Relaxed surfaces of Bi2MoO6 (Cmce)

Miller indices refer to the conventional cell with roughly a = 5.4 Å, b = 16.9 Å, c = 5.5 Å. A slab's termination, or an adsorbate's site, needn't be the most stable one. Unless it was free, the lattice is the bulk crystal's, which may come from another functional.

A (130) slab (12 Bi, 6 Mo and 36 O atoms), relaxed in r2SCAN with the first 22 atoms held:
54
Lattice="5.3868 0 0 0 11.5813 0 0 0 26.7707" pbc="T T F"
O 3.106 8.399 11.149
O 1.347 10.423 11.239
O 4.04 10.87 11.673
O 0.413 1.312 11.763
O 1.347 3.919 12.42
O 4.04 3.921 12.422
Bi 2.817 5.779 12.352
Mo 2.693 9.711 12.421
Bi 2.569 2.061 12.49
O 4.974 6.528 13.078
O 1.347 8.552 13.169
O 4.04 8.999 13.602
O 2.281 11.023 13.693
O 1.347 2.049 14.349
Bi 5.263 3.909 14.281
Mo 0 7.84 14.35
Bi 0.124 0.191 14.419
O 4.04 2.051 14.351
O 3.106 4.658 15.007
O 1.347 6.682 15.098
O 4.04 7.129 15.531
O 0.413 9.152 15.622
O 2.51 1.717 6.992
O 4.381 3.439 8.067
Mo 3.157 2.254 8.464
O 4.094 7.686 8.605
Bi 2.697 5.982 8.668
O 1.508 7.782 8.744
Bi 2.926 9.445 9.058
O 1.357 0.654 9.282
O 5.03 10.036 9.431
O 4.069 1.024 9.522
O 2.104 3.287 9.524
Mo 0.157 0.052 10.369
O 1.264 5.744 10.378
O 3.961 5.747 10.427
Bi 0.033 7.711 10.361
Bi 0.101 3.906 10.553
Bi 2.795 2.063 16.217
O 1.268 0.223 16.344
O 3.958 0.226 16.393
Mo 2.85 5.917 16.401
Bi 2.727 9.84 16.41
O 4.797 2.683 17.247
O 1.376 4.946 17.248
O 2.337 7.515 17.34
O 4.051 5.316 17.489
Bi 0.232 8.106 17.713
O 4.201 9.77 18.027
Bi 0.004 11.569 18.103
O 1.401 9.865 18.166
Mo 0.464 3.716 18.307
O 1.687 2.531 18.704
O 5.203 4.253 19.778

A (110) slab (8 Bi, 4 Mo and 24 O atoms), relaxed in r2SCAN with the first 14 atoms held:
36
Lattice="5.3868 0 0 0 8.7384 0 0 0 24.6164" pbc="T T F"
O 4.974 6.999 10.468
Mo 0 0 11.03
O 1.347 4.368 11.029
O 4.04 4.371 11.03
O 0.413 1.739 11.592
Bi 2.569 2.732 11.913
O 1.347 8.029 12.212
O 4.04 8.621 12.404
Bi 5.263 5.18 12.704
O 3.106 6.173 13.025
O 1.347 3.542 13.586
O 4.04 3.544 13.587
Mo 2.693 7.912 13.587
O 2.281 0.913 14.149
O 2.456 8.426 7.438
O 4.383 1.674 7.497
Bi 0.024 7.103 8.135
Mo 3 1.096 8.348
O 1.285 5.504 8.531
O 4.023 5.473 8.5
O 2.032 2.572 8.671
Bi 0.069 3.789 9.203
O 0.959 0.099 9.503
O 3.744 0.608 9.954
Bi 2.784 6.009 10.197
Bi 0.091 1.903 14.42
O 1.051 7.304 14.663
O 3.653 7.813 15.113
Bi 2.763 4.123 15.414
O 4.725 5.34 15.945
O 1.329 2.439 16.116
O 3.978 2.408 16.085
Mo 0.307 6.816 16.268
Bi 2.717 0.809 16.482
O 1.69 6.238 17.12
O 5.15 8.225 17.178
